Relaxed point defects in Ag3Cu3P2S8 (P1)

Each is one defect in a periodic cell, named by the atoms that it adds and removes. Nearby atoms may have rearranged, and its site needn't be the most stable one. Unless it was free, the lattice is the bulk crystal's, which may come from another functional.

Cr in place of one Ag atom (Ag29CrCu30P20S80, atomic moments summing to 3.9 μB), relaxed in r2SCAN:
160
Lattice="0.0975 0.1167 15.4088 -12.4169 6.4166 7.6991 -6.3256 -12.675 7.7085" pbc="T T T"
S -0.882 -1.12 2.146
Ag -3.248 -4.456 3.764
S -4.285 -0.386 3.827
P -0.093 -0.135 3.808
S -0.89 -0.944 5.522
Ag -6.215 -3.323 5.684
Ag -6.184 3.044 5.679
Cu -3.171 -0.889 5.794
S -3.751 -3.141 5.974
Ag -6.274 -6.29 7.679
S -3.769 -6.099 7.71
P -3.158 -4.095 7.707
Ag -6.214 0.049 7.707
S -9.971 0.262 7.709
S -3.705 0.271 7.697
P -9.369 2.269 7.713
S -7.383 -3.992 7.805
S -7.326 2.359 7.802
S -3.959 -3.09 9.347
S -10.228 -3.11 9.357
S -10.177 3.263 9.357
Cu -9.445 -7.304 9.584
Cu -6.21 -3.231 9.597
Cu -9.382 -0.95 9.612
Cu -3.113 -0.908 9.598
Cu -6.155 3.146 9.583
Cu -12.444 3.19 9.599
Cu -6.301 -9.58 9.66
S -7.149 -7.458 9.824
S -7.09 -1.117 9.847
S -0.826 -1.077 9.825
S -13.174 -4.484 11.35
S -6.927 -4.492 11.368
S -13.126 1.882 11.357
S -6.865 1.879 11.353
Ag -9.499 -10.766 11.483
S -6.956 -10.809 11.461
S -10.547 -6.705 11.521
S -4.287 -6.68 11.522
P -12.622 -6.457 11.487
P -6.362 -6.46 11.473
Ag -9.464 -4.4 11.478
Ag -3.194 -4.372 11.46
S -10.5 -0.334 11.529
S -4.237 -0.333 11.528
P -12.578 -0.093 11.486
P -6.312 -0.093 11.487
P -0.051 -0.078 11.479
Ag -9.406 1.974 11.475
S -7.151 -7.301 13.198
S -13.419 -7.24 13.213
S -13.374 -0.889 13.208
S -7.105 -0.88 13.214
S -0.848 -0.869 13.203
Cr -6.223 -9.561 13.417
Ag -12.413 -3.266 13.397
Ag -6.167 -3.259 13.403
Ag -12.349 3.095 13.395
Ag -6.094 3.105 13.386
Cu -15.692 -7.163 13.486
Cu -9.433 -7.191 13.49
Cu -15.653 -0.851 13.506
Cu -9.378 -0.809 13.491
Cu -3.123 -0.83 13.497
S -10.047 -9.44 13.678
S -16.238 -3.096 13.693
S -9.952 -3.081 13.689
S -3.702 -3.082 13.682
S -9.893 3.295 13.688
Ag -6.276 -12.547 15.39
P -9.438 -10.395 15.399
S -7.373 -10.244 15.437
Ag -6.226 -6.298 15.393
Ag -12.481 -6.241 15.409
S -16.236 -6.052 15.418
S -9.977 -6.055 15.406
S -3.718 -6.043 15.412
P -9.366 -4.051 15.415
P -15.64 -4.045 15.426
P -3.108 -4.038 15.414
Ag -12.421 0.115 15.394
Ag -6.17 0.111 15.417
S -9.915 0.32 15.416
S -3.663 0.324 15.404
P -9.311 2.327 15.416
S -7.323 -3.977 15.51
S -13.598 -3.942 15.504
S -13.534 2.419 15.503
S -7.268 2.423 15.501
S -10.227 -9.421 17.061
S -16.449 -3.053 17.069
S -10.166 -3.057 17.062
S -3.906 -3.036 17.058
S -10.117 3.319 17.062
Cu -6.208 -9.527 17.256
Cu -9.399 -7.261 17.311
Cu -15.645 -7.248 17.317
Cu -12.419 -3.158 17.283
Cu -6.158 -3.177 17.294
Cu -15.587 -0.884 17.3
Cu -9.325 -0.895 17.318
Cu -3.069 -0.847 17.303
Cu -12.38 3.235 17.287
Cu -6.095 3.199 17.288
S -13.357 -7.42 17.549
S -13.3 -1.052 17.539
S -7.108 -7.425 17.553
S -7.037 -1.065 17.551
S -6.923 -10.779 19.043
S -6.822 1.934 19.05
S -13.142 -4.429 19.052
S -6.875 -4.437 19.062
S -13.072 1.941 19.055
Ag -9.461 -10.708 19.188
S -16.761 -6.642 19.239
S -10.507 -6.642 19.232
S -4.247 -6.645 19.244
P -12.582 -6.4 19.192
P -6.323 -6.409 19.193
Ag -15.683 -4.318 19.209
Ag -9.411 -4.341 19.188
S -10.453 -0.28 19.232
P -12.53 -0.035 19.188
P -6.264 -0.036 19.191
Ag -9.363 2.028 19.185
S -13.369 -7.188 20.921
S -7.116 -7.197 20.918
S -13.335 -0.829 20.908
S -7.056 -0.822 20.919
Ag -6.188 -9.589 21.109
Ag -12.366 -3.201 21.082
Ag -12.313 3.165 21.099
Cu -15.639 -7.105 21.194
Cu -9.389 -7.126 21.197
Cu -15.617 -0.799 21.196
Cu -9.329 -0.749 21.194
S -9.959 -9.386 21.393
S -16.255 -3.03 21.398
S -9.911 -3.016 21.39
S -9.852 3.355 21.393
Ag -6.226 -12.539 23.095
P -9.375 -10.348 23.124
Ag -12.441 -6.172 23.114
S -16.184 -5.997 23.13
S -9.937 -5.983 23.106
P -15.595 -3.989 23.133
P -9.326 -3.98 23.118
Ag -12.378 0.172 23.089
S -7.336 -10.24 23.243
S -13.555 -3.871 23.193
S -13.484 2.483 23.214
S -10.174 -9.361 24.772
S -16.374 -2.993 24.785
Cu -15.577 -7.193 25.029
Cu -12.386 -3.091 24.984
Cu -15.544 -0.808 25.014
S -13.256 -0.985 25.245
S -13.297 -7.362 25.252
S -16.718 -6.587 26.935
Ag -15.614 -4.288 26.905
